Relaxed crystal structures

CsGe3As3 (Pnma), relaxed in r2SCAN+rVV10:
{"group": "Pnma", "cell": {"a": 10.108, "b": 3.834, "c": 19.671}, "sites": [["Cs", "4c", 0.2241, 0.25, 0.04], ["Ge", "4c", 0.0227, 0.25, 0.6384], ["Ge", "4c", 0.3025, 0.25, 0.3381], ["Ge", "4c", 0.4188, 0.25, 0.7437], ["As", "4c", 0.0514, 0.25, 0.8624], ["As", "4c", 0.1085, 0.25, 0.4104], ["As", "4c", 0.2316, 0.25, 0.2205]]}

ZnAs2 (I41/amd), relaxed in r2SCAN+rVV10:
{"group": "I4_1/amd", "origin": 1, "cell": {"a": 4.018, "c": 16.681}, "sites": [["Zn", "4a", 0, 0, 0], ["As", "8e", 0, 0, 0.3305]]}

Si (Fd-3m), no spin, relaxed in r2SCAN+rVV10:
{"group": "Fd-3m", "origin": 1, "cell": {"a": 5.436}, "sites": [["Si", "8a", 0, 0, 0]]}
